Relaxed point defects in ScHf5N4 (C2/m)

Each is one defect in a periodic cell, named by the atoms that it adds and removes. Nearby atoms may have rearranged, and its site needn't be the most stable one. Unless it was free, the lattice is the bulk crystal's, which may come from another functional.

Ru in place of one Hf atom (Hf29N24RuSc6), relaxed in r2SCAN:
60
Lattice="5.2096 -4.8438 6.2962 5.2096 4.8438 6.2962 -3.1993 0 12.6114" pbc="T T T"
Hf 1.754 -1.577 2.121
Hf 1.754 1.582 2.121
Hf 3.49 -3.202 4.239
Hf 3.49 3.207 4.239
Hf 0.896 -1.574 5.212
Hf 0.896 1.579 5.211
N 3.072 -1.64 5.73
N 3.072 1.645 5.73
Sc 5.203 -4.842 6.323
Sc -1.591 0.002 6.291
N 0.59 0.002 6.747
Hf 2.774 0.003 7.126
N 4.817 -3.215 7.878
N 4.828 0.002 7.866
N 4.817 3.219 7.878
Hf 0.261 -1.614 8.293
Hf 0.261 1.618 8.293
Hf 4.297 -1.622 9.417
Hf 4.297 1.627 9.417
Hf -2.285 0.002 9.487
Hf 1.746 0.002 10.622
N 3.919 -3.224 11
N 3.922 0.002 10.983
N 3.919 3.228 11
Hf 6.062 0.002 11.55
N 8.285 0.002 11.996
N 1.456 -1.596 12.15
N 1.456 1.601 12.15
Sc 3.615 -1.618 12.603
Sc 3.615 1.622 12.603
N 5.766 -1.615 13.047
N 5.766 1.62 13.047
N -1.066 0.002 13.238
Hf 7.94 -1.592 13.517
Hf 7.94 1.596 13.517
Hf 1.164 -3.224 13.653
Hf 1.144 0.002 13.709
Hf 1.164 3.229 13.654
N 3.313 -3.226 14.215
N 3.295 0.002 14.236
N 3.313 3.231 14.215
Hf 5.473 0.002 14.606
Hf 9.466 0.002 15.725
Hf 2.853 -1.596 15.792
Hf 2.853 1.601 15.792
Ru 0.309 0.004 16.797
Hf 6.966 -1.613 16.903
Hf 6.966 1.617 16.903
N 2.404 -3.217 17.332
N 2.455 0.002 17.292
N 2.405 3.222 17.332
Hf 4.485 -3.224 18.015
Hf 4.5 0.002 17.987
Hf 4.486 3.229 18.015
N 6.676 0.002 18.447
Sc 2.016 -1.609 18.899
Sc 2.015 1.613 18.899
N 4.141 -1.619 19.491
N 4.141 1.623 19.491
Hf 3.775 0.002 20.968
